Relaxed structures: Mg3Be on amorphous Al2O3

The learned potential PET-MAD made the oxide and the electrode by melting and quenching. DFT then relaxed the atoms toward forces of 0.1 eV/Å.

A periodic stack of oxide and electrode (Al58Be16Mg46O87), relaxed in r2SCAN:
207
Lattice="10.5 0 0 0 10.5 0 0 0 26.7094" pbc="T T T"
O 7.559 8.474 0.082
Al 9.877 3.414 0.441
O 1.905 6.062 0.537
O 6.915 5.716 0.677
Al 0.249 6.439 0.681
O 1.192 3.32 1.082
O 4.237 1.766 1.207
O 4.109 4.671 1.179
O 9.082 1.988 1.314
O 6.535 3.202 1.379
O 9.841 5.036 1.354
O 2.426 9.637 1.386
O 6.686 0.296 1.513
Al 4.894 10.488 1.493
Al 9.946 0.424 1.599
Al 7.266 9.075 1.77
Al 2.818 5.641 1.935
Al 7.433 1.808 1.952
Al 4.858 3.229 1.968
O 0.244 7.723 1.966
O 5.482 8.712 1.967
O 0.876 1.115 2.287
Al 6.954 5.946 2.427
O 8.958 9.663 2.403
Al 1.791 8.411 2.463
O 3.081 7.26 2.709
O 7.771 7.511 2.658
Al 1.342 2.944 2.802
Al 2.405 0.429 2.913
Al 9.551 4.812 3.088
O 4.178 0.111 3.189
O 7.831 4.631 3.247
Al 4.726 7.74 3.234
Al 9.397 7.969 3.206
O 2.094 4.756 3.311
O 5.452 6.128 3.327
O 7.421 1.861 3.7
O 10.349 3.378 3.7
O 5.28 3.486 3.664
O 2.516 2.041 3.765
O 1.556 9.556 3.835
O 9.815 6.271 3.924
Al 7.064 3.5 4.411
Al 4.827 4.869 4.729
O 4.83 8.618 4.782
Al 4.8 10.399 4.85
O 9.724 0.763 4.851
O 9.795 8.439 4.929
Al 2.292 5.274 5.084
Al 0.31 9.863 5.125
Al 10.107 2.479 5.228
Al 7.931 1.029 5.279
O 3.777 6.263 5.26
Al 2.785 2.271 5.514
O 3.407 3.92 5.532
O 6.346 0.305 5.599
O 6.361 4.686 5.583
Al 9.943 6.738 5.627
O 8.4 2.872 5.686
O 3.474 0.613 5.857
O 1.098 6.187 5.995
O 1.12 2.646 6.069
Al 4.453 7.604 6.199
O 8.72 6.128 6.706
O 0.944 10.073 6.73
Al 7.003 5.646 6.949
O 5.88 7.064 7.051
O 3.158 8.411 7.06
Al 2.662 10.155 7.293
Mg 6.701 0.045 7.724
Mg 1.726 7.149 7.752
Mg 8.338 2.74 7.864
Mg 9.906 0.124 8.055
Mg 1.331 3.045 8.054
Mg 9.318 5.711 8.747
Mg 6.208 7.579 8.994
Mg 4.084 1.819 9.132
Mg 6.463 4.309 9.424
Mg 8.972 8.537 10.028
Mg 3.971 9.339 10.01
Mg 1.493 0.487 10.329
Mg 10.105 2.865 10.327
Mg 1.357 6.434 10.736
Mg 6.529 0.087 11.011
Be 9.285 0.494 11.003
Be 7.604 2.418 10.986
Be 8.508 4.592 11.021
Mg 4.464 5.817 11.051
Be 5.214 2.895 11.197
Be 7.222 6.341 11.178
Mg 2.447 3.496 11.318
Be 9.456 6.498 11.524
Be 5.728 8.081 11.534
Be 6.66 4.255 12.064
Mg 3.844 1.068 12.334
Be 10.388 4.619 12.276
Mg 0.387 8.965 12.317
Be 8.658 3.233 12.686
Mg 3.284 8.384 12.654
Mg 0.516 1.584 12.84
Be 6.306 2.211 12.848
Mg 8.043 8.307 12.808
Be 8.29 5.431 12.974
Be 4.752 3.724 13.215
Mg 2.583 5.668 13.406
Mg 8.215 0.816 13.542
Mg 5.781 6.429 13.524
Mg 5.689 9.647 13.896
Mg 10.214 6.554 14.061
Mg 2.531 2.953 14.587
Mg 10.147 3.524 14.84
Mg 7.201 3.981 14.755
Be 1.501 8.074 14.77
Mg 2.543 10.406 14.782
Mg 9.901 9.552 15.159
Mg 5.26 1.804 15.324
Mg 4.521 4.889 15.726
Mg 7.717 7.297 15.822
Mg 3.857 7.917 15.839
Mg 1.736 5.636 16.17
Be 0.104 7.436 16.425
Mg 8.294 1.666 16.671
Be 1.432 9.074 16.664
Mg 0.815 1.26 17.004
Mg 6.262 9.829 17.214
Mg 9.523 5.155 17.435
Mg 3.179 3.184 17.827
Mg 6.536 4.56 17.963
Mg 3.372 10.489 17.953
Mg 9.512 8.884 18.192
Mg 2.014 7.712 18.69
O 2.488 3.782 19.544
O 6.696 4.895 19.946
O 3.431 8.379 19.89
Al 8.465 4.345 20
Al 5.058 9.263 19.969
Al 1.538 2.37 20.116
O 1.229 6.655 20.223
O 9.202 8.17 20.162
O 6.776 10.115 20.216
O 6.07 7.659 20.397
O 8.112 2.582 20.503
Al 2.272 5.225 20.477
O 0.093 3.403 20.589
Al 7.574 8.591 20.663
O 0.475 0.957 20.787
Al 5.642 5.97 20.816
Al 7.075 1.201 21.001
O 3.922 5.63 21.017
Al 10.203 7.013 21.092
Al 9.61 1.975 21.338
O 9.317 5.464 21.287
Al 3.183 8.428 21.612
O 2.624 1.826 21.75
O 4.541 9.591 21.789
O 5.659 1.603 21.883
O 8.532 0.605 21.962
O 1.761 9.298 22.127
Al 1.475 0.541 22.154
Al 0.003 4.382 22.229
O 1.731 4.843 22.172
O 7.624 8.52 22.451
Al 4.165 2.154 22.557
O 6.117 5.909 22.619
O 10.024 2.789 22.882
Al 3.286 5.383 22.864
O 3.246 7.231 22.874
O 10.468 7.427 22.929
O 4.419 3.86 23.001
Al 8.318 9.992 23.288
Al 6.549 7.463 23.36
Al 5.15 10.136 23.362
Al 6.024 4.372 23.582
O 0.704 0.233 23.739
O 7.393 3.263 23.662
Al 0.884 8.879 23.659
O 6.772 0.068 23.944
O 9.804 5.001 23.914
O 4.224 1.05 24.038
O 5.222 8.426 24.055
Al 9.431 6.66 24.277
Al 9.201 3.335 24.381
O 9.399 9.107 24.389
Al 7.155 1.687 24.506
O 3.201 5.675 24.643
O 7.598 6.877 24.678
Al 3.693 7.465 24.656
O 8.856 1.372 24.751
O 2.26 8.68 25.034
Al 0.033 0.92 25.247
O 5.748 4.708 25.316
O 0.23 2.787 25.586
O 6.14 2.192 25.802
O 3.438 3.183 25.783
Al 4.463 1.627 25.877
O 1.802 0.918 26.026
O 8.52 3.812 26.045
Al 4.08 5.024 26.019
O 9.979 7.179 25.974
O 4.75 6.94 26.108
Al 9.157 8.795 26.096
Al 6.544 7.016 26.227
Al 1.879 2.657 26.319
Al 2.639 9.897 26.336
O 4.35 10.347 26.426
Al 6.845 3.975 26.519
O 10.047 10.234 26.654

A periodic stack of oxide and electrode (Al58Be16Mg46O87), relaxed in r2SCAN:
207
Lattice="10.5 0 0 0 10.5 0 0 0 27.3928" pbc="T T T"
O 1.469 2.062 0
O 6.874 8.464 0.125
Al 2.929 5.991 0.268
O 6.247 3.378 0.464
Al 0.388 0.62 0.565
O 3.579 4.215 0.643
O 9.037 4.83 0.55
O 6.292 5.859 0.657
O 4.012 1.4 0.834
Al 5.777 1.726 0.799
O 9.943 7.831 0.816
O 1.707 9.904 0.913
Al 3.541 10.159 0.936
Al 1.216 7.956 0.998
Al 2.841 2.705 1.089
O 1.272 5.988 1.057
Al 7.364 4.573 1.195
Al 5.787 7.483 1.394
O 4.069 6.77 1.588
Al 10.163 5.658 1.705
O 4.976 9.443 1.746
O 10.196 1.329 2.038
O 6.184 1.392 2.466
O 7.989 9.827 2.633
O 1.921 7.871 2.695
O 2.285 2.548 2.769
O 7.503 4.176 2.896
O 0.114 4.298 2.889
O 9.086 6.52 2.946
O 6.646 7.63 2.944
Al 6.22 10.114 2.921
Al 0.523 2.551 3.086
Al 3.272 6.69 3.196
Al 9.238 0.464 3.369
Al 8.456 8.228 3.374
Al 6.689 2.735 3.663
O 2.666 5.123 3.775
O 10.045 9.284 3.831
O 8.064 1.594 4.12
O 4.949 3.187 4.128
Al 8.167 5.403 4.074
Al 1.06 8.405 4.092
Al 3.121 3.364 4.221
Al 0.82 5.107 4.43
O 0.099 1.442 4.468
O 4.148 7.433 4.544
O 5.874 9.602 4.572
Al 6.135 7.647 4.76
O 6.685 5.866 4.994
O 0.977 6.852 4.986
O 7.986 8.085 5.094
O 1.784 9.66 5.088
O 1.421 3.582 5.194
O 9.512 5.008 5.152
O 3.453 1.931 5.541
O 7.032 3.291 5.483
Al 8.002 1.732 5.925
Al 5.134 2.558 5.893
Al 0.166 10.189 5.867
Al 2.733 0.41 6.005
Al 0.485 2.339 6.008
O 8.948 0.153 6.165
Al 3.813 8.046 6.21
Al 5.783 9.937 6.348
O 6.234 1.18 6.368
Al 6.501 4.77 6.372
O 5.569 7.908 6.564
Al 8.485 8.91 6.636
O 3.977 9.838 6.553
O 9.431 2.799 6.733
O 10.326 8.603 6.69
O 1.183 0.907 6.767
Al 0.858 7.139 6.785
Al 9.363 4.65 6.893
O 5.015 4.003 6.954
O 2.539 7.462 7.265
O 0.218 5.643 7.474
O 7.776 5.011 7.557
Mg 6.514 7.906 8.385
Mg 4.313 4.344 8.806
Mg 1.011 4.957 9.218
Mg 3.161 7.417 9.302
Mg 9.79 2.191 9.425
Mg 7.499 4.93 9.581
Mg 6.792 0.495 9.8
Mg 9.267 8.541 9.931
Mg 3.788 0.032 10.17
Be 5.381 6.502 10.434
Mg 2.079 2.501 10.566
Be 5.514 8.678 10.552
Be 7.279 7.274 10.788
Be 8.932 0.416 11.176
Be 8.033 2.548 11.267
Mg 5.328 2.572 11.419
Mg 3.385 5.156 11.495
Mg 0.892 10.101 11.507
Mg 9.726 4.524 11.625
Mg 0.914 6.98 11.586
Be 7.409 9.343 11.636
Be 10.154 1.94 11.975
Be 5.433 10.119 12.214
Mg 3.542 8.249 12.26
Be 7.225 0.884 12.442
Mg 6.689 5.13 12.438
Be 6.052 7.797 12.367
Mg 3.225 0.91 12.842
Mg 8.765 7.562 12.879
Mg 1.33 3.179 13.458
Mg 9.453 0.104 13.866
Mg 8.451 2.961 13.908
Mg 4.308 3.958 14.046
Mg 2.414 6.061 14.092
Mg 6.745 9.436 14.445
Mg 5.707 1.589 14.494
Mg 10.06 5.494 14.533
Mg 0.965 8.45 14.454
Mg 5.266 6.851 14.63
Be 1.406 0.616 14.762
Be 3.145 1.9 15.161
Mg 3.654 9.608 15.197
Be 0.033 2.061 15.531
Mg 8.403 7.515 16.034
Mg 6.601 4.51 16.083
Mg 1.926 4.098 16.241
Be 3.077 7.175 16.174
Be 4.176 5.33 16.293
Mg 8.069 1.374 16.43
Be 4.335 3.096 16.493
Mg 10.423 10.042 16.723
Mg 9.466 3.955 16.951
Mg 0.63 6.729 17.133
Mg 5.151 0.581 17.305
Mg 2.181 1.425 17.371
Mg 5.501 7.492 17.516
Mg 2.786 8.916 18.089
Mg 8.026 9.559 18.49
Mg 6.496 2.815 18.946
Mg 8.318 5.985 18.851
Mg 1.065 3.839 19.221
Al 0.161 0.698 19.474
O 2.946 8.431 19.972
O 0.355 2.269 20.38
Al 4.472 7.586 20.4
O 8.216 9.183 20.367
O 7.208 6.086 20.485
O 0.349 9.71 20.634
O 1.857 4.896 20.735
O 6.129 3.264 20.911
O 4.465 5.766 21.167
Al 1.842 8.945 21.181
Al 6.066 4.993 21.293
Al 0.512 5.961 21.255
Mg 6.632 9.62 21.354
Al 9.483 8.864 21.509
O 9.586 7.025 21.679
O 4.875 8.792 21.792
Al 3.209 4.583 21.905
Al 0.572 2.865 22.02
Al 7.857 6.76 21.975
O 1.615 7.338 21.978
O 7.119 0.849 22.134
Al 5.945 2.24 22.438
O 2.316 2.971 22.367
O 2.297 10.053 22.515
O 0.042 4.565 22.585
O 7.679 8.366 22.742
O 6.957 5.495 22.873
O 10.174 1.574 22.992
O 4.647 3.587 23.032
O 4.552 0.977 23.141
Al 4.038 9.699 23.055
Al 8.381 1.416 23.247
O 10.145 9.341 23.168
O 3.047 5.485 23.518
Al 0.911 0.149 23.606
Al 3.345 2.226 23.609
O 7.347 2.836 23.575
Al 2.293 7.037 23.565
Al 10.456 5.113 24.248
O 3.313 8.352 24.214
Al 7.232 4.448 24.264
Al 7.613 9.115 24.322
O 0.668 6.761 24.426
O 1.879 1.383 24.476
O 8.232 0.31 24.65
Al 10.364 8.347 24.64
Al 4.18 4.678 24.676
O 5.992 9.218 24.855
O 8.809 4.931 24.982
O 3.322 3.191 25.196
O 1.103 9.484 25.201
O 5.872 4.507 25.369
O 8.802 8.293 25.471
O 0.569 4.019 25.567
Al 1.722 2.651 25.705
Al 2.683 8.851 25.805
O 3.939 5.729 26.186
Al 8.225 0.91 26.328
Al 9.45 4.016 26.408
O 8.873 2.447 26.498
Al 5.788 9.561 26.522
O 4.002 9.681 26.664
O 6.548 0.659 26.978
O 2.283 7.641 26.996
Al 5.2 4.727 27.092
O 9.372 10.35 27.236
Al 8.698 8.629 27.277

A periodic stack of oxide and electrode (Al58Be16Mg46O87), relaxed in r2SCAN:
207
Lattice="10.5 0 0 0 10.5 0 0 0 27.745" pbc="T T T"
O 4.32 5.322 0.182
O 4.939 2.416 0.265
O 0.088 7.355 0.295
O 7.14 4.188 0.449
O 6.258 10.32 0.423
Al 6.169 8.6 0.475
O 0.752 1.662 0.732
Al 5.464 4.089 0.726
Al 0.965 3.425 0.926
O 7.863 8.056 0.9
Al 2.802 5.317 1.106
Al 6.026 1.281 1.235
O 0.876 9.567 1.317
O 4.735 8.28 1.41
Al 8.273 3.604 1.596
O 7.729 1.86 1.769
O 2.558 3.665 1.79
O 10.036 3.961 1.838
Al 0.685 7.845 2.014
Al 1.151 0.6 2.141
O 2.11 6.625 2.061
O 5.155 4.096 2.542
O 9.65 6.928 2.695
Al 8.037 7.741 2.715
O 5.08 1.443 2.773
O 6.462 6.809 2.822
Al 8.494 0.735 2.89
O 2.661 1.044 2.89
Al 3.689 2.796 2.866
Al 4.935 7.726 3.006
O 8.024 4.569 3.063
O 7.914 9.571 3.076
O 10.25 0.804 3.185
Al 6.375 5.123 3.406
Al 9.779 5.205 3.354
Al 4.074 0.301 3.686
O 1.266 8.184 3.818
O 4.073 6.471 3.921
Al 2.241 6.598 3.882
O 0.957 5.328 4.092
O 4.681 9.167 4.094
O 3.092 3.264 4.525
O 8.22 1.191 4.574
O 7.937 7.691 4.669
Al 7.929 9.424 4.89
Al 10.187 0.898 5.011
O 6.532 5.272 5.176
O 4.05 0.918 5.339
O 9.357 5.237 5.264
Al 0.594 8.862 5.336
O 0.101 2.553 5.41
O 9.55 9.754 5.439
O 1.317 0.024 5.524
Al 1.673 3.299 5.721
Al 7.954 6.269 5.669
O 2.438 6.463 5.727
Al 4.179 6.183 5.775
Al 4.207 2.725 5.858
Al 0.699 5.924 5.867
Al 5 9.206 5.923
O 6.62 10.11 5.933
Al 7.249 1.379 6.029
O 5.966 2.579 6.095
O 4.452 4.539 6.444
O 0.151 7.522 6.389
O 5.232 7.489 6.405
Al 2.68 0.484 6.574
Al 9.541 3.696 6.583
Al 6.233 4.279 6.738
O 0.813 4.435 6.785
O 2.741 2.346 6.913
O 3.601 9.514 6.936
O 8.502 2.158 6.993
O 7.986 6.747 7.352
Mg 9.571 7.787 8.038
Be 7.999 5.246 8.097
Mg 6.235 7.4 8.212
Mg 3.056 9.133 8.773
Mg 8.025 2.707 8.854
Mg 2.876 2.235 9.102
Mg 0.652 0.438 9.599
Mg 8.262 10.121 9.747
Mg 6.176 4.912 10.072
Mg 9.833 4.792 10.19
Mg 0.838 7.705 10.524
Mg 5.405 9.801 10.59
Mg 7.919 7.41 10.817
Mg 4.209 7.186 10.959
Be 1.374 2.705 11.127
Mg 2.039 5.128 11.413
Mg 9.218 1.861 11.536
Mg 6.055 2.17 11.483
Mg 2.723 10.021 11.809
Be 3.408 1.962 11.937
Mg 10.231 9.681 12.36
Be 1.129 1.419 12.734
Be 0.186 3.482 12.747
Mg 7.866 4.34 12.743
Mg 7.328 9.831 12.662
Mg 4.59 4.862 12.797
Mg 9.741 6.771 12.964
Be 4.762 8.679 13.038
Be 4.858 0.472 13.246
Be 2.357 3.224 13.154
Mg 2.037 7.742 13.275
Mg 6.666 6.952 13.479
Be 4.61 2.58 13.725
Be 9.8 1.229 13.956
Be 2.909 1.315 14.116
Mg 7.226 1.743 14.274
Mg 1.173 5.186 14.317
Be 3.488 9.665 14.395
Be 9.516 3.394 14.618
Be 0.996 2.477 14.733
Mg 8.925 9.121 15.047
Mg 1.119 10.3 15.006
Mg 4.039 6.884 15.107
Mg 6.074 4.289 15.318
Mg 5.984 9.302 15.288
Mg 3.205 3.781 15.613
Mg 8.641 5.808 15.589
Mg 4.693 1.318 16.066
Be 9.875 1.791 16.068
Mg 0.811 7.394 16.235
Be 8.267 3.257 16.348
Mg 0.236 4.248 16.878
Mg 7.641 0.733 16.969
Mg 1.835 1.748 17.395
Mg 7.761 8.047 17.829
Mg 10.244 9.917 17.792
Mg 7.364 4.902 18.278
Mg 9.452 2.46 18.796
Mg 2.682 4.583 18.767
Mg 5.703 10.124 18.86
Mg 4.982 6.918 18.965
Mg 0.038 6.867 19.4
O 9.084 2.666 20.723
O 4.198 7.585 20.718
Al 7.692 3.768 20.76
O 2.307 4.92 20.797
O 1.365 7.668 20.809
O 5.603 10.245 20.855
Al 2.756 6.608 21.091
O 1.094 2.161 21.537
O 6.337 2.666 21.571
Al 4.488 9.091 21.611
O 2.894 10.027 21.567
Al 1.331 9.143 21.711
O 0.011 10.295 21.719
Al 6.545 0.873 21.847
O 3.483 2.564 21.804
Al 9.084 6.489 21.765
Al 9.87 1.619 21.918
Al 1.983 3.639 21.919
O 8.236 0.609 22.129
Al 2.453 1.141 22.122
O 7.946 5.081 22.061
O 8.451 8.054 22.207
Al 4.913 3.346 22.383
O 5.144 5.109 22.591
Al 9.038 9.599 22.564
O 2.827 6.571 22.923
O 10.165 6.225 23.274
O 4.863 8.499 23.254
O 5.831 0.625 23.442
Al 6.786 5.026 23.359
O 1.231 8.696 23.443
O 10.015 2.333 23.622
Al 4.567 6.646 23.581
O 1.966 3.771 23.744
Al 1.266 6.962 23.688
O 1.915 0.846 23.789
O 4.711 3.069 24.149
O 7.143 3.485 24.147
O 6.412 6.485 24.256
O 9.521 9.902 24.263
Al 1.174 2.289 24.638
Al 0.795 10.087 24.59
Al 6.087 1.95 24.682
Al 8.736 2.903 24.721
Al 5.287 9.786 24.676
Al 3.388 3.999 24.865
Al 9.748 5.884 25.005
O 3.992 5.71 25.166
O 6.992 9.271 25.244
O 7.794 1.51 25.407
O 0.921 6.425 25.358
O 9.461 4.275 25.488
Al 7.063 7.516 25.489
Al 8.416 10.369 25.575
O 5.011 0.881 25.692
O 4.237 8.72 25.714
O 0.428 1.145 25.788
O 8.744 7.14 25.927
O 2.741 2.786 25.992
O 1.271 9.277 26.112
Al 4.362 6.697 26.658
Al 2.904 9.103 26.749
Al 3.815 1.56 26.789
O 6.017 7.31 26.904
Al 1.247 6.545 27.041
O 9.34 9.861 27.029
Al 0.681 0.151 27.275
O 2.799 7.343 27.261
O 2.829 0.242 27.416
Al 9.154 8.138 27.444
O 1.451 4.917 27.72

A periodic stack of oxide and electrode (Al58Be16Mg46O87), relaxed in r2SCAN:
207
Lattice="10.5 0 0 0 10.5 0 0 0 28.0747" pbc="T T T"
Al 3.846 1.27 0.106
O 4.745 2.787 0.086
O 5.773 7.517 0.33
Al 9.415 5.36 0.432
Al 2.152 5.576 0.463
O 5.171 10.437 0.485
Al 4.508 8.791 0.581
Al 9.939 9.685 0.621
Al 6.332 3.236 0.694
O 8.788 3.673 0.707
O 7.278 1.757 0.83
Al 6.892 0.066 0.863
O 1.298 9.582 0.891
O 10.021 0.907 0.978
O 8.298 6.497 0.976
O 0.494 5.19 1.13
O 2.387 7.175 1.274
Al 1.403 0.814 1.41
Al 6.687 6.429 1.479
O 5.865 4.808 1.613
Al 9.034 2.178 1.767
O 3.16 1.353 1.948
O 2.681 4.575 2.041
O 9.624 8.765 2.091
O 4.101 8.909 2.332
O 6.913 9.726 2.5
O 0.246 2.7 2.574
Al 0.997 4.299 2.619
Al 4.328 4.796 2.596
Al 2.982 7.612 2.846
Al 8.152 8.506 3.037
O 6.961 7.138 3.12
O 1.038 0.202 3.167
O 8.126 1.917 3.224
O 4.268 6.428 3.331
Al 0.288 9.133 3.421
Al 5.301 9.721 3.366
Al 3.748 2.004 3.486
O 5.192 0.922 3.83
O 4.635 3.554 3.781
Al 0.709 1.704 4.031
O 1.64 8.019 3.978
O 0.685 4.808 4.274
Al 6.935 1.433 4.351
O 2.269 2.524 4.421
Al 5.678 6.974 4.373
O 9.299 8.726 4.427
O 5.359 8.654 4.749
O 10.189 1.217 5.245
O 6.638 2.798 5.413
O 7.44 0.189 5.538
Al 2.151 4.086 5.548
O 5.86 5.643 5.469
Al 5.278 3.934 5.558
Al 1.549 7.415 5.741
Al 10.19 5.096 5.779
O 2.414 5.932 5.934
O 10.369 6.861 6.059
Al 9.144 8.143 6.104
O 8.511 4.854 6.247
Al 8.999 0.615 6.273
O 7.515 7.579 6.29
O 3.732 3.842 6.352
Mg 6.301 9.235 6.466
O 0.677 3.833 6.596
Al 7.715 3.33 6.723
O 1.768 8.795 6.816
Al 7.006 5.942 6.979
O 9.618 9.596 7.038
O 8.851 2.122 7.274
O 6.359 4.175 7.476
Mg 3.596 5.544 7.495
O 1.015 1.127 7.807
Al 0.063 2.643 7.845
Mg 3.508 8.89 7.79
Al 0.742 9.867 7.882
Mg 5.43 0.283 8.998
Mg 2.516 1.47 9.136
Mg 5.519 3.498 9.148
Mg 5.282 7.165 9.353
Mg 7.992 6.127 10.052
Mg 7.68 9.255 10.177
Mg 10.482 3.785 10.408
Mg 3.074 4.307 10.697
Mg 3.006 9.386 10.781
Mg 7.684 1.818 10.862
Mg 0.019 10.45 10.956
Mg 0.465 7.077 11.111
Mg 4.711 1.618 11.606
Mg 6.09 4.297 12.085
Be 1.294 4.901 12.438
Mg 3.153 6.815 12.38
Mg 5.856 8.106 12.357
Be 6.777 0.003 12.553
Mg 1.681 2.054 12.575
Mg 9.037 5.18 12.764
Mg 8.891 8.62 12.88
Be 6.556 1.933 13.394
Mg 8.994 1.216 13.58
Mg 1.538 9.462 13.613
Mg 3.446 4.339 13.944
Mg 0.596 6.671 14.213
Be 7.727 3.512 14.26
Mg 6.498 5.877 14.432
Mg 4.62 0.761 14.601
Mg 0.589 3.726 14.772
Be 5.625 3.279 14.986
Mg 7.128 9.612 14.979
Be 8.492 7.316 15.143
Mg 4.053 7.945 15.087
Be 8.981 5.077 15.436
Mg 0.53 0.908 15.535
Be 7.122 1.838 15.494
Be 9.958 8.925 15.578
Be 9.068 2.737 15.912
Be 1.522 8.068 16.074
Mg 3.058 2.697 16.335
Be 7.271 4.018 16.376
Be 6.245 7.58 16.47
Be 10.04 6.946 16.586
Mg 4.954 5.247 16.658
Mg 1.848 5.514 16.743
Mg 2.81 10.177 16.666
Be 7.721 6.165 16.764
Be 8.306 8.306 17.069
Mg 8.585 0.521 17.212
Mg 5.742 2.232 17.611
Mg 5.789 9.819 17.575
Mg 9.479 4.704 17.843
Mg 0.617 2.397 18.034
Mg 3.683 7.607 17.991
Mg 0.43 8.802 18.419
Mg 3.719 4.139 19.057
Mg 6.838 5.514 19.314
Mg 3.334 0.625 19.355
O 8.828 5.404 19.7
Al 9.886 3.964 20.406
O 0.477 8.014 20.395
Al 9.777 6.677 20.534
O 2.595 3.93 20.609
O 0.244 2.391 21.047
O 0.324 5.325 21.158
O 2.751 0.963 21.277
Al 1.958 2.538 21.466
Al 5.048 4.788 21.491
O 6.655 5.72 21.518
O 8.588 7.595 21.539
O 8.642 0.297 21.588
O 8.569 3.445 21.692
Al 2.012 5.147 21.83
Al 9.327 1.812 21.934
Al 1.241 8.327 21.955
O 3.721 5.795 22.185
Al 8.852 9.243 22.237
O 2.868 8.926 22.321
Al 7.449 4.465 22.58
Al 7.15 7.115 22.625
Al 3.42 0.2 22.739
O 1.58 6.749 22.848
O 1.823 3.638 22.927
O 5.877 3.676 22.851
O 0.033 9.188 22.96
Al 3.648 7.38 23.126
O 5.452 7.603 23.124
O 7.544 8.833 23.393
O 3.75 1.873 23.474
O 9.681 1.832 23.674
O 7.875 5.795 23.756
O 4.478 9.993 23.967
Al 5.387 2.398 24.062
Al 5.939 9.044 24.08
Al 2.856 3.375 24.396
Al 1.029 6.06 24.431
O 6.808 1.442 24.484
O 10.255 4.805 24.496
Al 10.451 3.063 24.731
Al 0.165 9.15 24.755
Al 8.475 1.165 24.856
O 2.48 5.141 24.891
O 10.327 7.34 24.905
O 3.272 7.676 24.893
Al 8.972 6.098 25.198
O 1.534 2.461 25.287
O 4.468 3.364 25.278
O 9.131 10.019 25.323
O 1.602 9.992 25.352
Al 3.78 9.373 25.675
O 5.622 8.799 25.825
O 9.14 2.47 25.944
O 5.109 5.96 26.123
Al 3.258 6.237 26.093
O 7.842 7.348 26.096
Al 2.041 1.012 26.191
O 3.75 0.591 26.387
Al 6.12 7.284 26.585
Al 8.687 8.81 26.608
O 9.158 5.154 26.748
Al 4.869 4.176 26.795
Al 8.377 3.59 27.017
O 1.686 6.625 27.02
O 6.673 3.927 27.136
O 10.314 8.6 27.295
O 3.347 8.654 27.352
O 3.413 4.956 27.49
O 1.993 1.455 27.893
Al 1.641 8.202 27.89
O 8.109 9.69 28.014
